Relaxed point defects in GeSi (F-43m)

Each is one defect in a periodic cell, named by the atoms that it adds and removes. Nearby atoms may have rearranged, and its site needn't be the most stable one. Unless it was free, the lattice is the bulk crystal's, which may come from another functional.

One Ge vacancy (Ge26Si27, charge -4), loosely relaxed in r2SCAN:
53
Lattice="-8.3176 0 8.3176 0 8.3176 8.3176 -8.3176 8.3176 0" pbc="T T T"
Si -4.195 4.235 4.122
Si -6.948 6.975 4.098
Si -9.745 9.733 4.104
Ge -2.809 2.811 5.509
Ge -8.349 8.342 5.512
Ge -5.561 5.618 5.551
Si -6.997 4.141 6.812
Si -9.733 6.935 6.905
Si -4.116 7.045 6.864
Si -12.527 9.733 6.894
Si -6.941 9.73 6.911
Si -9.736 12.538 6.902
Ge -5.63 2.783 8.284
Ge -8.356 5.498 8.281
Ge -2.822 5.594 8.311
Ge -11.122 8.343 8.292
Ge -5.56 8.317 8.312
Ge -8.348 11.124 8.292
Si -15.423 9.62 9.528
Si -9.83 4.135 9.629
Si -9.67 15.391 9.564
Si -6.973 6.915 9.672
Si -12.538 6.975 9.692
Si -9.725 9.729 9.703
Si -4.179 9.784 9.659
Si -12.488 12.442 9.685
Si -6.965 12.558 9.674
Ge -8.356 2.783 11
Ge -2.818 8.32 11.031
Ge -13.91 8.431 11.045
Ge -8.404 13.931 11.039
Ge -5.567 5.521 11.071
Ge -11.083 5.615 11.073
Ge -8.328 8.317 11.091
Ge -11.108 11.087 11.141
Ge -5.582 11.13 11.055
Si -9.781 7.043 12.529
Si -6.972 9.785 12.465
Si -15.275 12.443 12.463
Si -9.623 12.432 12.515
Si -12.48 15.232 12.469
Si -12.394 9.601 12.565
Ge -8.328 5.593 13.815
Ge -5.597 8.319 13.819
Ge -13.821 11.087 13.845
Ge -11.101 13.801 13.854
Ge -8.471 10.859 14.016
Ge -10.776 8.594 14.193
Si -12.449 12.436 15.326
Si -15.385 15.391 15.28
Si -8.664 8.604 16.28
Ge -10.951 10.856 16.469
Ge -13.917 13.932 16.554

One Ge vacancy (Ge26Si27, charge +2), relaxed in r2SCAN:
53
Lattice="-8.3176 0 8.3176 0 8.3176 8.3176 -8.3176 8.3176 0" pbc="T T T"
Ge -2.786 2.785 0.046
Ge -5.552 5.538 0.03
Ge -2.761 0.028 2.762
Ge -5.539 2.762 2.777
Ge -0.053 2.772 2.776
Ge -8.288 5.532 2.78
Ge -2.782 5.524 2.779
Ge -5.532 8.257 2.796
Si -4.159 4.143 4.161
Si -6.935 6.915 4.192
Si -9.711 9.696 4.183
Ge -8.264 2.784 5.532
Ge -2.778 2.767 5.547
Ge -5.535 5.522 5.547
Ge -0.03 5.541 5.548
Ge -2.8 8.26 5.51
Ge -5.559 11.072 5.546
Ge -5.558 0.027 5.558
Ge -11.084 5.556 5.558
Ge -8.316 8.313 5.551
Si -6.941 4.184 6.946
Si -9.704 6.946 6.938
Si -4.178 6.924 6.937
Si -12.459 9.694 6.932
Si -6.943 9.701 6.936
Si -9.707 12.454 6.93
Ge -5.546 2.77 8.276
Ge -2.762 5.547 8.294
Ge -8.321 5.566 8.318
Ge -11.09 8.314 8.326
Ge -5.552 8.318 8.305
Ge -8.318 11.086 8.319
Si -9.696 4.185 9.695
Si -12.458 6.919 9.703
Si -6.934 6.947 9.696
Si -9.701 9.701 9.695
Si -4.179 9.692 9.702
Si -6.928 12.448 9.712
Si -12.474 12.479 9.735
Si -9.717 15.195 9.744
Si -15.114 9.802 9.85
Ge -5.56 5.555 11.076
Ge -8.325 8.315 11.078
Ge -11.088 11.072 11.082
Si -9.698 6.92 12.448
Si -12.487 9.717 12.469
Si -6.931 9.691 12.453
Si -15.223 12.475 12.473
Si -9.743 12.475 12.475
Si -12.479 15.219 12.475
Si -9.896 9.868 15.05
Si -12.49 12.479 15.212
Si -15.221 15.194 15.225

One Ge vacancy (Ge26Si27, charge -2), loosely relaxed in r2SCAN:
53
Lattice="-8.3176 0 8.3176 0 8.3176 8.3176 -8.3176 8.3176 0" pbc="T T T"
Si -4.19 4.194 4.132
Si -6.94 6.966 4.103
Si -9.734 9.726 4.112
Ge -2.804 2.79 5.517
Ge -5.554 5.607 5.526
Ge -8.343 8.336 5.509
Si -6.975 4.167 6.887
Si -9.736 6.945 6.902
Si -4.104 7.012 6.852
Si -12.526 9.726 6.905
Si -6.942 9.727 6.898
Si -9.737 12.516 6.901
Ge -5.627 2.758 8.306
Ge -8.337 5.565 8.303
Ge -2.82 5.577 8.302
Ge -11.129 8.335 8.295
Ge -5.547 8.319 8.274
Ge -8.355 11.103 8.282
Si -15.403 9.589 9.556
Si -4.137 9.718 9.624
Si -9.671 15.328 9.586
Si -9.752 4.174 9.675
Si -12.538 6.966 9.698
Si -6.948 6.952 9.687
Si -9.739 9.725 9.695
Si -12.505 12.45 9.679
Si -6.97 12.514 9.665
Ge -8.331 2.761 11.016
Ge -2.787 8.315 11.032
Ge -8.362 13.92 11.038
Ge -5.574 5.533 11.064
Ge -11.114 5.608 11.083
Ge -8.364 8.313 11.088
Ge -13.896 8.424 11.061
Ge -11.144 11.075 11.113
Ge -5.582 11.128 11.056
Si -9.719 12.489 12.448
Si -12.517 15.272 12.441
Si -9.789 7.006 12.531
Si -7.016 9.715 12.498
Si -15.273 12.449 12.454
Si -12.388 9.581 12.564
Ge -8.335 5.577 13.817
Ge -13.836 11.073 13.813
Ge -11.134 13.876 13.822
Ge -5.608 8.317 13.854
Ge -8.476 11.069 13.946
Ge -10.758 8.605 14.184
Si -12.49 12.477 15.24
Si -15.372 15.331 15.285
Si -8.608 8.512 16.36
Ge -10.979 11.059 16.49
Ge -13.914 13.917 16.589

One Ge vacancy (Ge26Si27, charge -3, atomic moments summing to 0.6 μB), loosely relaxed in r2SCAN:
53
Lattice="-8.3176 0 8.3176 0 8.3176 8.3176 -8.3176 8.3176 0" pbc="T T T"
Si -4.193 4.216 4.127
Si -6.942 6.972 4.102
Si -9.743 9.729 4.108
Ge -2.807 2.801 5.513
Ge -5.555 5.614 5.539
Ge -8.347 8.34 5.51
Si -6.982 4.161 6.853
Si -9.736 6.943 6.902
Si -4.105 7.032 6.858
Si -12.527 9.729 6.897
Si -6.941 9.73 6.903
Si -9.736 12.528 6.901
Ge -5.63 2.768 8.293
Ge -8.348 5.534 8.29
Ge -2.825 5.581 8.305
Ge -11.126 8.339 8.293
Ge -5.555 8.315 8.289
Ge -8.352 11.114 8.287
Si -15.41 9.603 9.545
Si -4.161 9.748 9.64
Si -9.674 15.351 9.578
Si -9.791 4.159 9.652
Si -6.962 6.935 9.678
Si -12.535 6.971 9.698
Si -9.733 9.729 9.7
Si -12.498 12.443 9.683
Si -6.966 12.533 9.671
Ge -8.348 2.769 11.005
Ge -2.804 8.317 11.029
Ge -8.379 13.925 11.039
Ge -5.574 5.525 11.065
Ge -11.096 5.611 11.082
Ge -8.349 8.313 11.087
Ge -13.898 8.427 11.057
Ge -11.128 11.078 11.129
Ge -5.58 11.125 11.057
Si -9.784 7.029 12.534
Si -6.994 9.747 12.478
Si -15.275 12.442 12.455
Si -9.677 12.47 12.475
Si -12.502 15.252 12.452
Si -12.384 9.586 12.572
Ge -8.332 5.581 13.812
Ge -5.604 8.316 13.836
Ge -13.828 11.078 13.826
Ge -11.12 13.842 13.837
Ge -8.469 10.984 13.969
Ge -10.751 8.602 14.205
Si -12.48 12.466 15.278
Si -15.375 15.351 15.28
Si -8.62 8.533 16.335
Ge -10.981 10.975 16.478
Ge -13.915 13.925 16.577

One Ge vacancy (Ge26Si27, charge +1, atomic moments summing to 0.4 μB), relaxed in r2SCAN:
53
Lattice="-8.3176 0 8.3176 0 8.3176 8.3176 -8.3176 8.3176 0" pbc="T T T"
Ge -2.753 2.746 0.015
Ge -5.544 5.562 0.017
Ge -0.02 2.744 2.748
Ge -2.778 0.041 2.774
Ge -5.55 2.79 2.768
Ge -8.304 5.56 2.779
Ge -5.55 8.307 2.773
Si -4.163 4.173 4.156
Si -6.929 6.937 4.175
Si -9.71 9.716 4.178
Ge -5.547 0.042 5.541
Ge -2.776 2.795 5.546
Ge -2.775 8.311 5.543
Ge -5.547 11.084 5.543
Ge -8.307 2.748 5.563
Ge -11.083 5.536 5.556
Ge -5.551 5.541 5.552
Ge -8.322 8.319 5.55
Si -6.938 4.156 6.932
Si -9.703 6.935 6.937
Si -4.174 6.943 6.924
Si -12.462 9.715 6.93
Si -6.94 9.713 6.933
Si -9.704 12.489 6.932
Ge -5.577 2.741 8.299
Ge -8.321 5.538 8.316
Ge -2.772 5.572 8.299
Ge -11.09 8.319 8.318
Ge -5.556 8.32 8.314
Ge -8.322 11.103 8.317
Si -9.704 4.156 9.699
Si -12.466 6.938 9.71
Si -6.94 6.935 9.696
Si -15.266 9.637 9.697
Si -9.705 9.713 9.699
Si -4.179 9.713 9.7
Si -12.489 12.458 9.714
Si -6.937 12.487 9.701
Si -9.73 15.231 9.745
Ge -11.086 5.541 11.085
Ge -5.56 5.539 11.077
Ge -8.321 8.32 11.08
Ge -11.094 11.086 11.092
Si -9.712 6.942 12.46
Si -12.48 9.699 12.475
Si -6.936 9.715 12.456
Si -15.242 12.458 12.467
Si -9.712 12.459 12.486
Si -12.478 15.21 12.477
Ge -8.338 5.569 13.861
Si -9.701 9.658 15.248
Si -12.469 12.457 15.242
Si -15.212 15.227 15.218

One Ge vacancy (Ge26Si27, charge -1, atomic moments summing to 0.5 μB), loosely relaxed in r2SCAN:
53
Lattice="-8.3176 0 8.3176 0 8.3176 8.3176 -8.3176 8.3176 0" pbc="T T T"
Si -4.18 4.195 4.14
Si -6.945 6.961 4.111
Si -9.737 9.722 4.12
Ge -2.799 2.789 5.521
Ge -5.543 5.613 5.521
Ge -8.345 8.331 5.511
Si -6.951 4.174 6.906
Si -9.736 6.943 6.901
Si -4.109 7.007 6.882
Si -12.516 9.723 6.902
Si -6.951 9.723 6.901
Si -9.735 12.514 6.902
Ge -5.611 2.751 8.305
Ge -8.345 5.558 8.294
Ge -2.818 5.564 8.305
Ge -11.125 8.331 8.293
Ge -5.565 8.317 8.279
Ge -8.356 11.104 8.281
Si -15.389 9.605 9.569
Si -9.695 15.327 9.594
Si -9.736 4.178 9.691
Si -6.955 6.941 9.681
Si -12.526 6.962 9.693
Si -9.735 9.723 9.687
Si -4.172 9.705 9.655
Si -12.508 12.454 9.681
Si -6.974 12.512 9.663
Ge -8.334 2.754 11.028
Ge -2.793 8.317 11.046
Ge -8.355 13.927 11.031
Ge -5.576 5.533 11.062
Ge -11.117 5.612 11.093
Ge -8.357 8.314 11.071
Ge -13.892 8.394 11.064
Ge -11.141 11.071 11.097
Ge -5.579 11.145 11.06
Si -15.273 12.453 12.448
Si -9.738 12.5 12.427
Si -12.515 15.262 12.442
Si -9.758 7.003 12.525
Si -6.984 9.703 12.465
Si -12.398 9.605 12.557
Ge -8.333 5.564 13.819
Ge -5.593 8.319 13.848
Ge -13.856 11.069 13.814
Ge -8.362 11.147 13.829
Ge -11.129 13.875 13.827
Ge -10.804 8.541 14.142
Si -12.521 12.494 15.218
Si -15.364 15.329 15.26
Si -8.563 8.461 16.401
Ge -11.113 11.141 16.597
Ge -13.923 13.926 16.6

One Si vacancy (Ge27Si26, charge -4), loosely relaxed in r2SCAN:
53
Lattice="-8.3176 0 8.3176 0 8.3176 8.3176 -8.3176 8.3176 0" pbc="T T T"
Ge -5.541 2.779 2.77
Ge -8.332 5.561 2.788
Ge -11.08 8.291 2.791
Si -6.888 7.036 4.06
Si -9.696 9.747 4.145
Si -4.161 4.21 4.152
Ge -2.776 2.789 5.535
Ge -5.599 5.584 5.515
Ge -8.333 8.29 5.522
Ge -8.301 2.748 5.597
Ge -13.841 8.294 5.56
Si -9.677 6.885 6.944
Si -4.142 6.941 6.895
Si -12.478 9.748 6.94
Si -6.941 9.703 6.907
Si -9.705 12.521 6.922
Si -6.828 4.091 6.986
Ge -11.039 2.747 8.326
Ge -8.295 5.465 8.332
Ge -13.84 5.561 8.296
Ge -11.094 8.289 8.293
Ge -5.541 8.311 8.303
Ge -8.317 11.103 8.307
Ge -11.075 13.901 8.347
Ge -13.986 10.839 8.48
Ge -16.329 8.56 8.628
Si -12.509 12.428 9.62
Si -6.927 6.915 9.698
Si -12.559 7.035 9.735
Si -9.713 9.704 9.687
Si -4.146 9.697 9.708
Si -6.928 12.508 9.7
Si -9.639 15.329 9.668
Si -9.65 4.094 9.794
Ge -14.222 8.639 10.713
Ge -16.478 10.835 10.95
Ge -11.112 5.584 11.034
Ge -8.317 8.313 11.087
Ge -11.127 11.072 11.082
Ge -13.874 13.795 11.073
Si -12.587 9.615 12.356
Si -15.332 12.422 12.427
Si -9.729 6.944 12.486
Si -6.918 9.699 12.489
Si -9.689 12.427 12.476
Si -12.489 15.204 12.466
Ge -11.099 8.394 13.846
Ge -13.865 11.073 13.813
Ge -11.082 13.819 13.863
Ge -16.597 13.898 13.867
Si -9.606 9.604 15.344
Si -12.473 12.428 15.253
Si -15.286 15.328 15.312

One Si vacancy (Ge27Si26, charge -2), loosely relaxed in r2SCAN:
53
Lattice="-8.3176 0 8.3176 0 8.3176 8.3176 -8.3176 8.3176 0" pbc="T T T"
Ge -8.332 5.553 2.782
Si -4.167 4.171 4.142
Si -6.878 6.99 4.063
Si -9.655 9.688 4.111
Ge -2.776 2.785 5.534
Ge -5.565 5.581 5.509
Ge -8.302 8.285 5.516
Si -6.905 4.14 6.93
Si -9.706 6.92 6.924
Si -4.137 6.935 6.897
Si -6.925 9.696 6.907
Si -9.7 12.482 6.929
Si -12.518 9.688 6.971
Ge -8.321 5.524 8.307
Ge -13.847 5.552 8.298
Ge -2.753 5.574 8.321
Ge -11.113 8.288 8.327
Ge -5.536 8.304 8.306
Ge -8.312 11.077 8.314
Ge -13.963 11.041 8.416
Ge -16.327 8.551 8.607
Si -9.628 15.294 9.645
Si -9.689 4.133 9.724
Si -6.927 6.914 9.701
Si -12.567 6.994 9.748
Si -9.719 9.698 9.703
Si -4.139 9.696 9.696
Si -12.48 12.453 9.686
Si -6.932 12.491 9.698
Ge -14.197 8.594 10.759
Ge -16.515 11.037 10.992
Ge -11.121 5.58 11.061
Ge -8.323 8.304 11.092
Ge -11.128 11.054 11.111
Ge -5.55 11.076 11.078
Ge -13.846 13.848 11.1
Ge -11.061 16.606 11.071
Si -12.578 9.575 12.367
Si -9.732 6.933 12.489
Si -6.931 9.694 12.49
Si -9.695 12.429 12.475
Si -15.26 12.458 12.473
Si -12.46 15.241 12.484
Ge -13.833 11.053 13.819
Ge -8.308 5.574 13.874
Ge -11.094 8.388 13.851
Ge -8.332 11.05 13.905
Ge -11.085 13.823 13.864
Ge -13.874 16.602 13.884
Si -9.603 9.569 15.341
Si -12.471 12.427 15.253
Si -15.302 15.288 15.316
Ge -11.038 11.049 16.614

One Si vacancy (Ge27Si26, charge -3, atomic moments summing to 0.6 μB), loosely relaxed in r2SCAN:
53
Lattice="-8.3176 0 8.3176 0 8.3176 8.3176 -8.3176 8.3176 0" pbc="T T T"
Ge -8.333 5.559 2.788
Si -4.162 4.193 4.15
Si -6.879 7.014 4.06
Si -9.671 9.72 4.123
Ge -2.775 2.781 5.534
Ge -5.583 5.583 5.512
Ge -8.316 8.285 5.514
Ge -8.318 2.738 5.6
Si -9.692 6.905 6.933
Si -4.141 6.939 6.896
Si -6.933 9.702 6.904
Si -9.703 12.502 6.924
Si -6.867 4.12 6.957
Si -12.499 9.718 6.958
Ge -11.034 2.737 8.307
Ge -8.31 5.495 8.318
Ge -13.842 5.557 8.295
Ge -2.757 5.577 8.334
Ge -11.108 8.284 8.313
Ge -5.54 8.309 8.305
Ge -8.316 11.088 8.313
Ge -13.971 10.953 8.45
Ge -16.335 8.543 8.612
Si -6.927 6.913 9.701
Si -12.567 7.014 9.745
Si -9.722 9.702 9.697
Si -4.139 9.699 9.703
Si -12.49 12.446 9.655
Si -6.93 12.503 9.699
Si -9.631 15.308 9.651
Si -9.677 4.122 9.756
Ge -14.208 8.608 10.736
Ge -11.119 5.584 11.047
Ge -16.499 10.953 10.965
Ge -8.318 8.311 11.09
Ge -11.133 11.061 11.103
Ge -5.545 11.088 11.086
Ge -13.856 13.822 11.09
Ge -11.065 16.604 11.086
Si -12.583 9.585 12.361
Si -9.729 6.939 12.486
Si -6.924 9.699 12.495
Si -15.295 12.445 12.451
Si -9.689 12.425 12.476
Si -12.471 15.226 12.476
Ge -11.097 8.388 13.848
Ge -13.846 11.061 13.809
Ge -8.293 5.576 13.87
Ge -11.083 13.817 13.864
Ge -13.858 16.602 13.886
Si -9.605 9.578 15.342
Si -12.474 12.424 15.253
Si -15.298 15.306 15.316

One Si vacancy (Ge27Si26, charge -1, atomic moments summing to 0.5 μB), relaxed in r2SCAN:
53
Lattice="-8.3176 0 8.3176 0 8.3176 8.3176 -8.3176 8.3176 0" pbc="T T T"
Ge -8.322 5.549 2.79
Si -4.169 4.169 4.141
Si -6.887 6.991 4.076
Si -9.688 9.667 4.147
Ge -2.773 2.801 5.539
Ge -5.556 5.583 5.507
Ge -8.302 8.283 5.534
Si -6.927 4.146 6.908
Si -9.703 6.91 6.927
Si -4.143 6.931 6.907
Si -12.484 9.667 6.94
Si -6.928 9.696 6.917
Si -9.69 12.482 6.938
Ge -5.556 2.777 8.31
Ge -8.318 5.519 8.31
Ge -13.841 5.55 8.305
Ge -2.744 5.58 8.316
Ge -11.095 8.286 8.327
Ge -5.541 8.302 8.309
Ge -8.304 11.081 8.321
Ge -16.387 8.513 8.552
Si -9.714 4.141 9.699
Si -6.928 6.91 9.699
Si -12.555 6.994 9.738
Si -9.708 9.698 9.699
Si -4.148 9.694 9.697
Si -12.464 12.451 9.705
Si -6.929 12.497 9.7
Si -9.631 15.293 9.681
Ge -14.149 8.549 10.805
Ge -8.312 2.778 11.082
Ge -11.123 5.582 11.072
Ge -8.317 8.302 11.087
Ge -11.111 11.047 11.111
Ge -5.55 11.08 11.075
Ge -13.856 13.838 11.09
Ge -11.082 16.605 11.079
Si -12.565 9.589 12.378
Si -9.721 6.931 12.482
Si -6.928 9.695 12.479
Si -9.699 12.439 12.473
Si -15.243 12.455 12.488
Si -12.468 15.224 12.477
Ge -11.095 8.36 13.85
Ge -13.833 11.047 13.833
Ge -8.313 5.579 13.882
Ge -8.335 11.05 13.883
Ge -11.086 13.824 13.863
Ge -13.866 16.604 13.862
Si -12.475 12.437 15.249
Si -9.626 9.596 15.317
Si -15.269 15.292 15.311
Ge -11.06 11.048 16.609

One interstitial Ge atom (Ge28Si27, charge -2), loosely relaxed in r2SCAN:
55
Lattice="-8.3176 0 8.3176 0 8.3176 8.3176 -8.3176 8.3176 0" pbc="T T T"
Ge -0.12 0.054 0.163
Ge -2.766 5.513 2.782
Ge -8.376 5.575 2.833
Ge -5.552 8.275 2.791
Ge -8.315 11.014 2.756
Ge -11.219 8.326 2.916
Si -4.177 4.145 4.175
Si -6.952 6.942 4.201
Si -9.743 9.735 4.194
Ge -5.597 0.173 5.601
Ge -8.358 2.783 5.582
Ge -5.558 5.536 5.574
Ge -11.1 5.554 5.569
Ge -8.329 8.344 5.567
Ge -2.764 8.275 5.578
Ge -5.527 11.065 5.557
Ge -11.051 11.166 5.626
Si -6.949 4.169 6.96
Si -4.183 6.936 6.97
Si -9.716 6.958 6.953
Si -6.942 9.726 6.958
Si -12.477 9.789 6.973
Si -9.657 12.632 6.997
Ge -8.004 14.44 7.988
Ge -13.636 5.441 8.324
Ge -8.334 5.558 8.348
Ge -5.552 8.341 8.345
Ge -11.093 8.36 8.336
Ge -2.729 11.008 8.34
Ge -8.325 11.113 8.324
Ge -13.89 11.106 8.374
Ge -11.124 13.892 8.395
Si -7.011 12.677 9.617
Si -9.698 4.132 9.72
Si -12.439 6.959 9.715
Si -6.939 6.956 9.73
Si -15.236 9.68 9.725
Si -9.707 9.751 9.712
Si -12.526 12.506 9.748
Si -4.185 9.74 9.759
Si -9.838 15.331 9.858
Ge -5.637 11.193 11.028
Ge -8.328 8.358 11.101
Ge -11.108 11.106 11.117
Ge -13.88 13.868 11.12
Si -15.211 12.382 12.38
Si -9.702 6.957 12.457
Si -12.465 9.669 12.491
Si -6.962 9.796 12.472
Si -9.738 12.503 12.533
Si -12.61 15.255 12.62
Ge -8.337 5.419 13.663
Si -14.522 14.63 14.519
Si -12.339 12.379 15.234
Si -9.691 9.666 15.271

One interstitial Ge atom (Ge28Si27, charge +1, atomic moments summing to 0.4 μB), relaxed in r2SCAN:
55
Lattice="-8.3176 0 8.3176 0 8.3176 8.3176 -8.3176 8.3176 0" pbc="T T T"
Ge -2.751 2.733 0.022
Ge -0.054 0.025 0.059
Ge -5.545 5.529 0.109
Ge -2.719 0.025 2.725
Ge -0.032 2.72 2.749
Ge -5.537 2.755 2.788
Ge -8.3 5.546 2.791
Ge -2.774 5.526 2.778
Ge -5.541 8.325 2.79
Si -4.162 4.157 4.164
Si -6.922 6.941 4.171
Si -9.707 9.696 4.177
Ge -5.548 0.048 5.548
Ge -2.788 2.757 5.542
Ge -10.985 5.533 5.546
Ge -5.545 5.538 5.548
Ge -0.105 5.53 5.548
Ge -2.788 8.327 5.548
Ge -5.548 11.042 5.548
Ge -8.307 2.757 5.555
Ge -8.302 8.325 5.552
Si -6.93 4.157 6.932
Si -4.168 6.942 6.926
Si -9.67 6.958 6.95
Si -12.462 9.705 6.951
Si -6.952 9.722 6.953
Si -9.754 12.461 6.951
Ge -5.554 2.756 8.308
Ge -8.316 5.525 8.319
Ge -2.79 5.548 8.307
Ge -11.082 8.309 8.329
Ge -5.547 8.327 8.307
Ge -8.332 11.105 8.331
Si -9.705 4.159 9.707
Si -12.46 6.957 9.741
Si -6.95 6.959 9.674
Si -15.237 9.698 9.707
Si -9.706 9.712 9.705
Si -4.169 9.701 9.708
Si -12.462 12.461 9.661
Si -9.703 15.222 9.71
Si -6.95 12.461 9.752
Ge -5.549 5.53 10.991
Ge -8.33 8.311 11.083
Ge -11.08 11.105 11.081
Si -15.31 12.468 12.42
Si -12.414 15.271 12.417
Si -9.738 6.959 12.464
Si -12.459 9.722 12.461
Si -6.95 9.705 12.462
Si -9.658 12.463 12.46
Ge -13.87 13.876 13.862
Si -9.702 9.701 15.241
Si -12.425 12.477 15.303
Si -15.315 15.271 15.318

One interstitial Ge atom (Ge28Si27, charge -1, atomic moments summing to 0.4 μB), loosely relaxed in r2SCAN:
55
Lattice="-8.3176 0 8.3176 0 8.3176 8.3176 -8.3176 8.3176 0" pbc="T T T"
Ge -0.088 0.105 0.116
Ge -2.781 5.522 2.794
Ge -8.361 5.585 2.803
Ge -5.56 8.311 2.796
Ge -8.316 11.048 2.786
Ge -11.175 8.323 2.871
Si -4.181 4.147 4.186
Si -6.95 6.944 4.191
Si -9.736 9.721 4.19
Ge -0.067 5.457 5.42
Ge -5.571 0.136 5.586
Ge -8.35 2.796 5.566
Ge -5.559 5.545 5.572
Ge -11.106 5.556 5.561
Ge -8.339 8.33 5.57
Ge -2.782 8.312 5.575
Ge -11.084 11.115 5.606
Ge -5.551 11.073 5.57
Si -6.95 4.17 6.96
Si -9.721 6.943 6.956
Si -4.177 6.94 6.963
Si -6.945 9.703 6.959
Si -12.484 9.758 6.978
Si -9.704 12.536 6.981
Ge -7.929 14.478 7.947
Ge -11.097 8.345 8.34
Ge -2.762 11.044 8.333
Ge -8.33 11.087 8.332
Ge -13.711 5.467 8.382
Ge -8.339 5.551 8.351
Ge -5.556 8.328 8.352
Ge -13.872 11.12 8.364
Ge -11.101 13.902 8.374
Si -9.708 4.138 9.726
Si -6.945 6.944 9.735
Si -12.463 6.968 9.732
Si -15.238 9.719 9.73
Si -9.716 9.733 9.726
Si -4.179 9.724 9.747
Si -12.5 12.519 9.735
Si -6.982 12.557 9.689
Si -9.79 15.338 9.804
Ge -8.328 8.345 11.112
Ge -11.106 11.117 11.115
Ge -5.603 11.129 11.076
Ge -13.871 13.875 11.123
Si -15.235 12.432 12.443
Si -9.721 6.967 12.479
Si -12.481 9.705 12.496
Si -6.962 9.76 12.492
Si -9.725 12.515 12.51
Si -12.558 15.275 12.57
Si -14.44 14.566 14.441
Si -12.411 12.424 15.249
Si -9.708 9.707 15.259

One interstitial Ge atom (Ge65Si64, charge +2), relaxed in r2SCAN:
129
Lattice="-11.0902 0 11.0902 0 11.0902 11.0902 -11.0902 11.0902 0" pbc="T T T"
Ge -2.771 2.769 0.007
Ge -0.067 0.062 0.067
Ge -5.479 5.473 0.065
Ge -8.313 8.318 0.091
Ge -2.772 0.008 2.772
Ge -5.537 2.769 2.774
Ge -0.008 2.769 2.771
Ge -8.312 5.543 2.786
Ge -2.772 5.537 2.772
Ge -11.093 8.324 2.784
Ge -5.54 8.313 2.786
Ge -8.322 11.096 2.785
Si -4.162 4.163 4.162
Si -6.932 6.936 4.166
Si -9.702 9.705 4.165
Si -12.473 12.473 4.162
Ge -5.478 0.061 5.479
Ge -8.312 2.786 5.54
Ge -2.774 2.769 5.537
Ge -5.546 5.546 5.546
Ge -0.066 5.471 5.479
Ge -11.087 5.552 5.548
Ge -13.851 8.323 5.541
Ge -8.317 8.319 5.549
Ge -2.786 8.313 5.54
Ge -11.089 11.088 5.547
Ge -5.55 11.09 5.549
Ge -8.323 13.852 5.541
Si -6.933 4.168 6.932
Si -9.702 6.937 6.933
Si -4.166 6.936 6.932
Si -12.471 9.705 6.933
Si -6.933 9.706 6.933
Si -15.235 12.492 6.942
Si -9.703 12.473 6.932
Si -12.496 15.232 6.943
Ge -8.318 0.094 8.317
Ge -11.095 2.787 8.322
Ge -5.541 2.786 8.311
Ge -13.85 5.542 8.323
Ge -8.318 5.55 8.317
Ge -2.786 5.542 8.312
Ge -16.544 8.318 8.321
Ge -11.086 8.319 8.318
Ge -5.548 8.319 8.316
Ge -0.092 8.319 8.314
Ge -13.851 11.096 8.312
Ge -8.317 11.089 8.317
Ge -2.786 11.096 8.321
Ge -11.094 13.852 8.312
Ge -5.541 13.852 8.323
Ge -8.317 16.547 8.317
Si -9.703 4.168 9.701
Si -12.47 6.936 9.702
Si -6.933 6.937 9.7
Si -15.22 9.735 9.73
Si -9.702 9.707 9.701
Si -4.165 9.705 9.701
Si -17.995 12.511 9.729
Si -12.476 12.48 9.709
Si -6.932 12.473 9.702
Si -9.73 15.225 9.729
Si -15.251 15.254 9.709
Si -12.507 18 9.728
Ge -8.323 2.786 11.094
Ge -11.089 5.546 11.088
Ge -5.548 5.551 11.086
Ge -13.85 8.313 11.094
Ge -8.318 8.319 11.085
Ge -2.784 8.323 11.093
Ge -16.624 11.105 11.1
Ge -11.086 11.09 11.085
Ge -5.546 11.087 11.089
Ge -13.862 13.866 11.086
Ge -8.312 13.852 11.093
Ge -11.1 16.629 11.099
Si -12.473 4.163 12.472
Si -15.233 6.949 12.492
Si -9.703 6.936 12.468
Si -17.994 9.735 12.505
Si -12.476 9.717 12.474
Si -6.934 9.705 12.47
Si -20.782 12.493 12.49
Si -15.241 12.492 12.484
Si -9.711 12.48 12.474
Si -4.162 12.474 12.473
Si -12.486 15.248 12.484
Si -6.944 15.233 12.495
Si -18.015 15.255 12.474
Si -15.251 18.021 12.474
Si -9.729 18.001 12.506
Si -12.493 20.787 12.492
Ge -8.324 5.543 13.848
Ge -11.095 8.313 13.849
Ge -5.541 8.324 13.85
Ge -8.313 11.096 13.849
Ge -13.863 11.092 13.862
Ge -16.638 13.866 13.863
Ge -11.087 13.867 13.861
Ge -13.863 16.643 13.862
Si -12.492 6.949 15.233
Si -15.25 9.717 15.249
Si -9.732 9.735 15.219
Si -18.016 12.481 15.249
Si -12.486 12.493 15.238
Si -6.944 12.492 15.235
Si -20.782 15.233 15.229
Si -15.241 15.248 15.24
Si -17.997 18 15.217
Si -12.475 18.022 15.25
Si -15.233 20.787 15.232
Si -9.711 15.255 15.25
Ge -8.321 8.319 16.542
Ge -11.102 11.106 16.622
Ge -13.864 13.867 16.637
Ge -16.625 16.63 16.625
Si -20.865 17.952 17.949
Si -12.506 9.736 17.993
Si -15.25 12.481 18.014
Si -9.731 12.511 17.994
Si -17.995 15.224 17.994
Si -12.476 15.255 18.014
Si -15.218 18 17.996
Si -17.959 20.857 17.96
Ge -19.413 19.408 19.406
Si -12.49 12.492 20.78
Si -15.23 15.232 20.781
Si -17.948 17.953 20.865
Si -20.856 20.858 20.857
